Relaxed surfaces of NiNb2 (P42/mnm)

Miller indices refer to the conventional cell with roughly a = 9.7 Å, c = 5.0 Å. A slab's termination, or an adsorbate's site, needn't be the most stable one. Unless it was free, the lattice is the bulk crystal's, which may come from another functional.

A (001) slab (60 Nb and 30 Ni atoms, net moment 10.7 μB), relaxed in r2SCAN with the first 30 atoms held:
90
Lattice="9.6033 0 0 0 9.6033 0 0 0 28.6059" pbc="T T F"
Nb 6.016 0.361 12.417
Nb 8.59 1.014 12.417
Ni 4.138 2.355 12.417
Nb 9.242 3.588 12.417
Ni 2.355 4.138 12.417
Ni 4.802 4.802 12.417
Ni 7.248 5.465 12.417
Nb 0.361 6.016 12.417
Ni 5.465 7.248 12.417
Nb 1.014 8.59 12.417
Nb 3.588 9.242 12.417
Nb 1.72 1.72 13.674
Nb 6.522 3.082 13.675
Nb 3.082 6.522 13.675
Nb 7.883 7.883 13.674
Ni 0 0 14.931
Ni 7.157 0.664 14.931
Nb 4.441 1.214 14.931
Ni 8.94 2.446 14.931
Nb 3.788 3.788 14.931
Nb 1.214 4.441 14.931
Nb 8.389 5.163 14.931
Nb 5.815 5.815 14.931
Ni 0.664 7.157 14.931
Nb 5.163 8.389 14.931
Ni 2.446 8.94 14.931
Nb 1.72 1.72 16.189
Nb 6.522 3.082 16.187
Nb 3.082 6.522 16.187
Nb 7.883 7.883 16.189
Nb 6.022 0.342 7.423
Nb 9.261 3.581 7.423
Nb 0.342 6.022 7.423
Nb 3.581 9.261 7.423
Ni 4.165 2.411 7.65
Ni 2.411 4.165 7.65
Ni 7.192 5.438 7.65
Ni 5.438 7.192 7.65
Ni 4.802 4.802 7.763
Nb 8.601 1.002 7.856
Nb 1.002 8.601 7.856
Nb 1.755 1.755 8.471
Nb 6.569 3.034 8.506
Nb 3.034 6.569 8.506
Nb 7.848 7.848 8.471
Nb 4.444 1.212 9.901
Nb 1.212 4.444 9.901
Nb 8.391 5.159 9.901
Nb 5.159 8.391 9.901
Ni 0 0 10.037
Ni 7.106 0.641 9.952
Ni 8.963 2.497 9.952
Nb 3.796 3.796 10.039
Nb 5.807 5.807 10.039
Ni 0.641 7.106 9.952
Ni 2.497 8.963 9.952
Nb 1.716 1.716 11.14
Nb 6.548 3.055 11.149
Nb 3.055 6.548 11.149
Nb 7.887 7.887 11.14
Nb 8.586 1.017 17.381
Ni 4.144 2.35 17.424
Ni 2.35 4.144 17.424
Ni 4.802 4.802 17.386
Ni 7.253 5.459 17.424
Ni 5.459 7.253 17.424
Nb 1.017 8.586 17.381
Nb 6.003 0.353 17.488
Nb 9.25 3.601 17.488
Nb 0.353 6.003 17.488
Nb 3.601 9.25 17.488
Nb 1.75 1.75 18.72
Nb 6.493 3.11 18.725
Nb 3.11 6.493 18.725
Nb 7.853 7.853 18.72
Ni 0 0 19.812
Nb 3.782 3.782 19.786
Nb 5.822 5.822 19.786
Ni 7.16 0.681 19.923
Ni 8.922 2.443 19.923
Ni 0.681 7.16 19.923
Ni 2.443 8.922 19.923
Nb 4.427 1.223 19.982
Nb 1.223 4.427 19.982
Nb 8.381 5.176 19.982
Nb 5.176 8.381 19.982
Nb 1.625 1.625 21.119
Nb 6.551 3.052 21.111
Nb 3.052 6.551 21.111
Nb 7.978 7.978 21.119

A (001) slab (60 Nb and 30 Ni atoms, net moment 7.3 μB), relaxed in r2SCAN:
90
Lattice="9.6033 0 0 0 9.6033 0 0 0 29.8607" pbc="T T F"
Nb 6.488 3.115 7.545
Nb 3.115 6.488 7.545
Nb 4.419 1.219 8.634
Nb 1.219 4.419 8.634
Nb 8.384 5.184 8.634
Nb 5.184 8.384 8.634
Ni 7.129 0.725 8.833
Ni 8.878 2.474 8.833
Ni 0.725 7.129 8.833
Ni 2.474 8.878 8.833
Ni 0 0 8.906
Nb 3.822 3.822 8.953
Nb 5.781 5.781 8.953
Nb 1.713 1.713 9.725
Nb 7.89 7.89 9.725
Nb 6.503 3.1 9.927
Nb 3.1 6.503 9.927
Nb 6.016 0.324 11.141
Nb 9.279 3.587 11.141
Nb 0.324 6.016 11.141
Nb 3.587 9.279 11.141
Nb 8.593 1.011 11.24
Ni 4.138 2.329 11.176
Ni 2.329 4.138 11.176
Ni 7.274 5.465 11.176
Ni 5.465 7.274 11.176
Nb 1.011 8.593 11.24
Ni 4.802 4.802 11.311
Nb 1.74 1.74 12.365
Nb 6.537 3.066 12.442
Nb 3.066 6.537 12.442
Nb 7.864 7.864 12.365
Ni 0 0 13.65
Ni 7.157 0.667 13.679
Nb 4.457 1.212 13.667
Ni 8.936 2.446 13.679
Nb 3.783 3.783 13.705
Nb 1.212 4.457 13.667
Nb 8.391 5.146 13.667
Nb 5.821 5.821 13.705
Ni 0.667 7.157 13.679
Nb 5.146 8.391 13.667
Ni 2.446 8.936 13.679
Nb 1.707 1.707 14.861
Nb 7.896 7.896 14.861
Nb 6.509 3.094 15
Nb 3.094 6.509 15
Nb 6.014 0.344 16.194
Nb 8.584 1.019 16.156
Ni 4.134 2.356 16.182
Nb 9.259 3.589 16.194
Ni 2.356 4.134 16.182
Ni 4.802 4.802 16.211
Ni 7.248 5.469 16.182
Nb 0.344 6.014 16.194
Ni 5.469 7.248 16.182
Nb 1.019 8.584 16.156
Nb 3.589 9.259 16.194
Nb 1.736 1.736 17.419
Nb 7.868 7.868 17.419
Nb 6.541 3.062 17.496
Nb 3.062 6.541 17.496
Ni 0 0 18.55
Nb 3.791 3.791 18.621
Nb 5.812 5.812 18.621
Ni 7.131 0.664 18.684
Nb 4.478 1.214 18.719
Ni 8.94 2.472 18.684
Nb 1.214 4.478 18.719
Nb 8.389 5.126 18.719
Ni 0.664 7.131 18.684
Nb 5.126 8.389 18.719
Ni 2.472 8.94 18.684
Nb 1.701 1.701 19.933
Nb 7.902 7.902 19.933
Nb 6.515 3.088 20.135
Nb 3.088 6.515 20.135
Nb 8.624 0.98 20.908
Nb 0.98 8.624 20.908
Ni 4.076 2.327 21.027
Ni 2.327 4.076 21.027
Ni 4.802 4.802 20.955
Ni 7.276 5.527 21.027
Ni 5.527 7.276 21.027
Nb 6.021 0.383 21.227
Nb 9.221 3.583 21.227
Nb 0.383 6.021 21.227
Nb 3.583 9.221 21.227
Nb 1.687 1.687 22.316
Nb 7.917 7.917 22.316

A (101) slab (60 Nb and 30 Ni atoms, net moment 5.3 μB), relaxed in r2SCAN with the first 30 atoms held:
90
Lattice="9.6033 0 0 0 10.8396 0 0 0 27.5195" pbc="T T F"
Nb 1.014 4.395 11.844
Nb 3.788 9.815 11.844
Nb 1.72 1.391 11.999
Nb 3.082 6.811 11.999
Nb 3.588 3.817 12.147
Nb 1.214 9.237 12.147
Nb 6.016 3.178 12.481
Nb 8.389 8.598 12.481
Nb 6.522 0.184 12.629
Nb 7.883 5.604 12.629
Nb 8.59 2.6 12.784
Nb 5.815 8.019 12.784
Ni 4.138 1.411 13.406
Ni 0.664 6.831 13.406
Nb 9.242 0.319 13.978
Nb 5.163 5.739 13.978
Nb 1.72 2.556 14.225
Ni 2.446 5.251 14.233
Nb 3.082 7.976 14.225
Ni 2.355 10.671 14.233
Ni 0 4.663 14.541
Ni 4.802 10.083 14.541
Ni 7.157 4.075 14.849
Ni 7.248 9.495 14.849
Nb 6.522 1.351 14.857
Nb 7.883 6.77 14.857
Nb 4.441 3.588 15.104
Nb 0.361 9.008 15.104
Ni 8.94 2.496 15.676
Ni 5.465 7.916 15.676
Nb 3.009 4.311 7.556
Nb 1.793 9.73 7.556
Nb 1.025 2.232 7.705
Nb 3.776 7.652 7.705
Nb 3.424 1.481 7.758
Nb 1.378 6.9 7.758
Nb 7.827 3.127 8.122
Nb 6.578 8.547 8.122
Nb 5.983 0.808 8.161
Nb 8.422 6.228 8.161
Nb 8.634 0.52 8.654
Nb 5.771 5.94 8.654
Ni 0.637 4.526 8.892
Ni 4.164 9.946 8.892
Nb 5.184 3.429 9.343
Nb 9.221 8.849 9.343
Nb 1.749 0.144 9.76
Nb 3.053 5.564 9.76
Ni 2.435 2.922 9.859
Ni 2.366 8.342 9.859
Ni 9.601 2.391 10.188
Ni 4.803 7.811 10.188
Nb 7.876 4.425 10.371
Nb 6.529 9.844 10.371
Ni 7.147 1.777 10.471
Ni 7.258 7.196 10.471
Nb 4.455 1.303 10.618
Nb 0.346 6.723 10.618
Ni 8.945 0.153 11.29
Ni 5.46 5.573 11.29
Nb 3.778 1.264 16.193
Nb 1.024 6.684 16.193
Nb 1.724 3.749 16.485
Nb 3.078 9.168 16.485
Nb 1.214 0.706 16.609
Nb 3.588 6.126 16.609
Nb 8.386 0.074 16.9
Nb 6.019 5.494 16.9
Nb 6.54 2.563 17.087
Nb 7.865 7.983 17.087
Nb 8.62 4.832 17.174
Nb 5.785 10.252 17.174
Ni 4.125 3.728 17.864
Ni 0.677 9.147 17.864
Ni 2.371 2.06 18.484
Nb 9.302 2.56 18.468
Ni 2.431 7.48 18.484
Nb 5.103 7.98 18.468
Ni 4.814 1.532 18.695
Nb 1.699 4.988 18.722
Ni 9.591 6.951 18.695
Nb 3.103 10.408 18.722
Ni 7.249 0.925 19.073
Ni 7.156 6.345 19.073
Nb 6.622 3.673 19.312
Nb 7.783 9.093 19.312
Nb 0.218 0.284 19.438
Nb 4.584 5.703 19.438
Ni 8.922 4.835 19.67
Ni 5.483 10.254 19.67

A (110) slab (40 Nb and 20 Ni atoms, net moment 3.3 μB), relaxed in r2SCAN with the first 22 atoms held:
60
Lattice="5.0273 0 0 0 13.5811 0 0 0 27.1007" pbc="T T F"
Nb 0 6.791 11.487
Ni 0 2.199 11.66
Ni 0 11.382 11.66
Ni 0 0 12.92
Nb 2.514 1.433 12.92
Nb 1.256 4.358 12.92
Nb 3.771 4.358 12.92
Ni 2.514 6.791 12.92
Nb 1.256 9.223 12.92
Nb 3.771 9.223 12.92
Nb 2.514 12.148 12.92
Ni 0 2.199 14.181
Ni 0 11.382 14.181
Nb 0 6.791 14.354
Ni 2.514 5.53 15.119
Ni 2.514 8.051 15.119
Nb 2.514 2.792 15.202
Nb 2.514 10.789 15.202
Nb 1.258 0 15.353
Nb 3.77 0 15.353
Nb 0 4.509 15.712
Nb 0 9.072 15.712
Ni 0 4.617 7.671
Ni 0 8.964 7.671
Nb 0 0 7.764
Nb 2.514 4.022 8.321
Nb 2.514 9.559 8.321
Ni 2.514 1.283 8.505
Ni 2.514 12.298 8.505
Nb 1.289 6.791 8.706
Nb 3.738 6.791 8.706
Nb 0 2.204 8.852
Nb 0 11.377 8.852
Nb 0 4.44 10.111
Nb 0 9.141 10.111
Nb 1.246 0 10.531
Nb 3.781 0 10.531
Nb 2.514 2.852 10.628
Nb 2.514 10.729 10.628
Ni 2.514 5.541 10.74
Ni 2.514 8.041 10.74
Nb 0 2.266 16.939
Nb 0 11.315 16.939
Nb 1.251 6.791 17.252
Nb 3.776 6.791 17.252
Ni 2.514 1.295 17.437
Ni 2.514 12.286 17.437
Nb 2.514 4.028 17.469
Nb 2.514 9.553 17.469
Nb 0 0 18.348
Ni 0 4.519 18.568
Ni 0 9.062 18.568
Ni 2.514 0 19.528
Ni 0 6.791 19.527
Nb 1.305 2.367 19.607
Nb 3.722 2.367 19.607
Nb 2.514 5.379 19.601
Nb 2.514 8.202 19.601
Nb 1.305 11.214 19.607
Nb 3.722 11.214 19.607

A (111) slab (60 Nb and 30 Ni atoms, net moment 13.7 μB), relaxed in r2SCAN with the first 32 atoms held:
90
Lattice="10.8396 0 0 2.3317 10.5859 0 0 0 26.4648" pbc="T T F"
Nb 8.732 7.018 10.994
Ni 10.84 8.712 11.431
Nb 12.947 10.405 11.867
Ni 2.5 0.392 12.142
Ni 0.921 2.357 12.142
Nb 9.993 4.45 12.093
Nb 6.495 8.802 12.093
Ni 7.92 0.475 12.18
Ni 2.167 7.632 12.18
Nb 5.152 4.141 12.283
Nb 5.195 1.055 12.44
Nb 2.147 4.847 12.44
Nb 7.567 6.082 13.013
Nb 7.432 3.046 13.092
Nb 4.574 6.603 13.092
Ni 3.088 2.482 13.451
Nb 10.572 6.658 13.451
Nb 8.776 8.892 13.451
Nb 9.584 1.918 13.81
Nb 3.934 8.947 13.81
Nb 11.78 9.468 13.889
Nb 4.029 0.117 14.461
Nb 0.981 3.909 14.461
Nb 1.024 0.823 14.618
Ni 9.096 4.489 14.721
Ni 6.341 7.917 14.721
Nb 7.022 0.514 14.808
Ni 5.255 2.607 14.759
Ni 3.676 4.572 14.759
Nb 2.013 6.747 14.808
Nb 6.401 5.144 15.034
Ni 8.508 6.838 15.471
Ni 12.973 10.426 7.913
Nb 2.276 1.83 7.968
Nb 6.248 0.106 8.166
Nb 1.447 6.079 8.166
Ni 4.783 2.267 8.4
Ni 10.118 2.287 8.402
Nb 7.571 2.914 8.381
Ni 3.243 4.183 8.4
Nb 4.474 6.767 8.381
Ni 4.41 9.389 8.402
Nb 7.293 5.862 8.554
Nb 9.997 8.035 8.863
Nb 9.672 4.971 9.011
Nb 6.935 8.376 9.011
Nb 8.618 0.128 9.516
Ni 5.422 4.358 9.454
Nb 1.978 8.388 9.516
Nb 3.942 0.173 9.746
Nb 1.017 3.813 9.746
Nb 0.988 0.794 9.802
Nb 6.386 1.993 10.414
Nb 3.32 5.808 10.414
Nb 3.277 2.634 10.714
Ni 11.383 6.367 10.697
Ni 8.667 9.747 10.697
Nb 9.329 2.364 10.77
Ni 7.602 4.45 10.764
Ni 5.981 6.467 10.764
Nb 4.315 8.602 10.77
Nb 10.564 8.49 15.921
Ni 9.404 0.502 16.136
Ni 2.513 9.075 16.136
Nb 2.909 2.338 16.182
Nb 7.68 2.605 16.156
Ni 10.671 5.791 16.196
Nb 4.196 6.94 16.156
Ni 7.951 9.175 16.196
Nb 10.61 2.961 16.488
Nb 5.174 9.724 16.488
Nb 5.144 1.124 17.136
Nb 5.188 4.169 17.118
Nb 2.204 4.782 17.136
Nb 8.404 4.843 17.346
Nb 6.538 7.166 17.346
Ni 0.746 0.599 17.434
Nb 12.381 7.174 17.881
Nb 9.669 10.548 17.881
Nb 9.348 7.513 18.053
Nb 12.05 9.685 18.346
Ni 2.924 0.777 18.486
Nb 9.446 2.028 18.527
Ni 6.815 2.585 18.464
Ni 1.388 2.688 18.486
Ni 3.991 6.1 18.464
Nb 4.012 8.789 18.527
Nb 10.754 4.842 18.734
Nb 7.042 9.461 18.734
Nb 3.895 3.13 18.926

A (100) slab (40 Nb and 20 Ni atoms, net moment 4.9 μB), relaxed in r2SCAN:
60
Lattice="5.0273 0 0 0 9.6033 0 0 0 33.8957" pbc="T T F"
Ni 2.514 3.999 7.671
Nb 1.265 1.671 8.226
Nb 3.762 1.671 8.226
Nb 0 4.445 8.376
Nb 2.514 8.645 8.832
Ni 0 7.126 9.221
Nb 2.514 6.135 9.291
Ni 0 9.589 9.756
Nb 2.514 3.698 10.102
Ni 0 2.478 10.419
Nb 2.514 1.002 10.805
Nb 0 5.117 10.874
Nb 1.263 7.868 11.492
Nb 3.764 7.868 11.492
Ni 2.514 5.489 12.075
Ni 0 0.652 12.209
Nb 1.256 3.092 12.826
Nb 3.771 3.092 12.826
Nb 2.514 0.352 13.343
Nb 0 5.815 13.488
Ni 2.514 7.238 13.898
Nb 0 8.383 14.201
Ni 2.514 4.809 14.535
Nb 0 1.22 14.909
Ni 2.514 2.36 15.205
Nb 0 3.803 15.549
Nb 2.514 9.246 15.764
Nb 1.255 6.524 16.269
Nb 3.772 6.524 16.269
Ni 0 8.941 16.916
Ni 2.514 4.139 16.979
Nb 1.258 1.723 17.627
Nb 3.769 1.723 17.627
Nb 0 4.444 18.132
Nb 2.514 8.605 18.347
Ni 0 7.162 18.691
Nb 2.514 6.022 18.987
Ni 0 0.008 19.36
Nb 2.514 3.581 19.694
Ni 0 2.436 19.998
Nb 2.514 1.013 20.408
Nb 0 5.153 20.553
Nb 1.258 7.894 21.069
Nb 3.77 7.894 21.069
Ni 2.514 5.454 21.687
Ni 0 0.688 21.821
Nb 1.25 3.066 22.404
Nb 3.777 3.066 22.404
Nb 2.514 0.316 23.022
Nb 0 5.803 23.091
Ni 2.514 7.28 23.476
Nb 0 8.499 23.794
Ni 2.514 4.787 24.14
Nb 0 1.333 24.605
Ni 2.514 2.324 24.675
Nb 0 3.843 25.064
Nb 2.514 9.247 25.519
Nb 1.249 6.472 25.67
Nb 3.779 6.472 25.67
Ni 0 8.801 26.224

A (201) slab (60 Nb and 30 Ni atoms, net moment 3.8 μB), relaxed in r2SCAN:
90
Lattice="9.6033 0 0 0 13.904 0 0 0 25.1772" pbc="T T F"
Nb 0.398 11.797 7.541
Nb 3.957 1.391 7.933
Nb 6.516 2.219 7.941
Nb 7.766 9.123 8.044
Nb 1.298 0.54 8.112
Ni 2.343 7.767 8.177
Nb 8.423 0.022 8.416
Ni 4.197 3.914 8.496
Nb 2.975 12.081 8.491
Ni 5.49 10.776 8.565
Nb 1.927 5 8.692
Ni 9.53 7.504 8.659
Nb 4.541 6.58 8.958
Ni 7.181 6.872 9.043
Nb 9.148 3.05 9.054
Nb 5.82 13.668 9.234
Nb 0.972 9.974 9.36
Ni 2.348 2.619 9.493
Nb 7.928 11.157 9.493
Nb 6.461 4.214 9.555
Nb 3.55 9.375 9.699
Ni 8.96 5.556 10.025
Ni 0.665 12.624 10.036
Ni 4.8 2.186 10.141
Nb 5.982 8.835 10.289
Ni 7.274 1.702 10.447
Nb 1.773 6.886 10.364
Nb 3.031 13.87 10.373
Nb 0.311 1.315 10.78
Nb 5.118 11.777 10.837
Nb 8.597 8.558 10.884
Nb 3.809 4.694 11.021
Nb 6.477 5.997 11.346
Ni 2.434 11.375 11.254
Nb 7.908 13.01 11.275
Nb 1.222 4.163 11.463
Ni 4.129 7.42 11.634
Ni 5.446 0.459 11.832
Ni 9.595 10.955 11.779
Nb 8.384 3.688 11.923
Nb 3.067 1.849 12.101
Nb 1.738 8.773 12.066
Ni 7.135 10.504 12.175
Nb 5.826 3.206 12.497
Nb 9.232 6.581 12.578
Nb 4.431 10.099 12.6
Nb 1.024 13.473 12.68
Ni 2.334 6.175 13.002
Nb 7.869 0.926 13.076
Nb 6.539 7.906 13.111
Ni 0.644 2.316 13.345
Nb 3.582 12.991 13.254
Ni 4.794 5.724 13.398
Ni 8.931 9.259 13.543
Nb 6.024 12.516 13.715
Nb 1.675 10.682 13.832
Nb 3.107 3.669 13.902
Ni 7.236 5.304 13.923
Nb 8.611 11.985 14.157
Nb 0.316 4.902 14.341
Nb 3.795 8.122 14.293
Nb 5.113 1.46 14.397
Ni 2.472 1.073 14.73
Nb 7.832 2.81 14.804
Nb 6.575 9.793 14.813
Nb 1.18 7.844 14.888
Ni 9.602 0.589 15.036
Ni 5.467 4.055 15.141
Ni 4.158 11.123 15.152
Nb 8.352 7.304 15.478
Nb 1.66 12.465 15.622
Ni 7.15 0.156 15.684
Nb 3.126 5.522 15.684
Nb 5.774 6.705 15.817
Nb 1.018 3.011 15.943
Ni 2.379 9.807 16.135
Nb 4.347 13.629 16.123
Nb 9.343 10.099 16.22
Ni 4.728 9.175 16.518
Nb 6.729 11.679 16.486
Ni 0.688 5.903 16.612
Nb 7.777 4.598 16.686
Ni 8.998 12.765 16.681
Nb 3.621 2.753 16.761
Ni 7.144 8.912 17
Nb 6.1 2.235 17.065
Nb 2.964 7.556 17.133
Nb 1.715 0.556 17.236
Nb 8.758 1.384 17.244
Nb 5.2 4.882 17.636

A (210) slab (60 Nb and 30 Ni atoms, net moment 12.2 μB), relaxed in r2SCAN with the first 34 atoms held:
90
Lattice="5.0273 0 0 0 21.4736 0 0 0 27.3769" pbc="T T F"
Nb 0 18.873 11.398
Nb 2.514 2.935 11.732
Ni 0 6.78 11.685
Ni 2.514 17.435 11.725
Ni 2.514 10.236 11.848
Nb 0 16.279 11.965
Ni 0 4.295 12.185
Nb 0 13.784 12.405
Ni 2.514 19.827 12.523
Nb 2.514 5.655 12.638
Ni 2.514 12.628 12.645
Ni 0 1.81 12.685
Nb 0 11.19 12.973
Nb 2.514 15.252 13.432
Nb 0 20.608 13.408
Nb 2.514 0.925 13.467
Nb 1.256 8.429 13.563
Nb 3.771 8.429 13.563
Ni 0 5.982 14.076
Nb 1.258 17.948 14.172
Nb 3.77 17.948 14.172
Ni 2.514 10.737 14.332
Nb 1.258 3.525 14.493
Nb 3.77 3.525 14.493
Ni 0 15.491 14.589
Nb 1.256 13.045 15.102
Nb 3.771 13.045 15.102
Nb 2.514 6.222 15.232
Nb 2.514 20.549 15.198
Nb 0 0.866 15.257
Nb 0 10.284 15.692
Ni 2.514 8.846 16.02
Nb 2.514 15.819 16.026
Ni 0 19.664 15.979
Nb 2.514 11.733 7.644
Ni 0 15.373 7.635
Ni 2.514 4.53 7.751
Ni 2.514 18.829 7.841
Nb 0 3.51 7.883
Ni 0 12.917 8.046
Nb 0 0.86 8.124
Nb 2.514 14.223 8.342
Ni 2.514 6.872 8.471
Ni 0 10.454 8.54
Ni 2.514 21.204 8.489
Nb 0 19.803 8.731
Nb 2.514 2.277 8.87
Nb 0 7.647 8.942
Nb 2.514 9.591 9.064
Nb 1.247 17.04 9.28
Nb 3.78 17.04 9.28
Ni 0 14.578 9.835
Nb 1.25 5.007 9.988
Nb 3.777 5.007 9.988
Ni 2.514 19.333 10.119
Ni 0 2.564 10.293
Nb 1.265 12.128 10.26
Nb 3.762 12.128 10.26
Nb 1.254 0.208 10.811
Nb 3.773 0.208 10.811
Nb 2.514 7.735 10.829
Nb 0 9.367 10.899
Nb 2.514 14.816 10.901
Ni 2.514 1.634 16.113
Nb 0 7.707 16.239
Ni 0 17.171 16.443
Nb 0 5.211 16.676
Ni 2.514 11.265 16.768
Ni 2.514 4.065 16.929
Ni 0 14.696 16.948
Nb 2.514 18.57 16.939
Nb 0 2.585 17.211
Nb 2.514 6.684 17.879
Nb 0 12.032 17.861
Nb 2.514 13.801 17.853
Nb 1.256 21.291 17.89
Nb 3.772 21.291 17.89
Ni 0 18.879 18.338
Nb 1.282 9.391 18.352
Nb 3.746 9.391 18.352
Ni 2.514 2.152 18.575
Ni 0 6.892 18.717
Nb 1.258 16.49 18.671
Nb 3.769 16.49 18.671
Nb 1.238 4.42 19.279
Nb 3.79 4.42 19.279
Nb 2.514 11.825 19.403
Nb 2.514 19.131 19.427
Nb 0 13.972 19.462
Nb 0 1.832 19.668
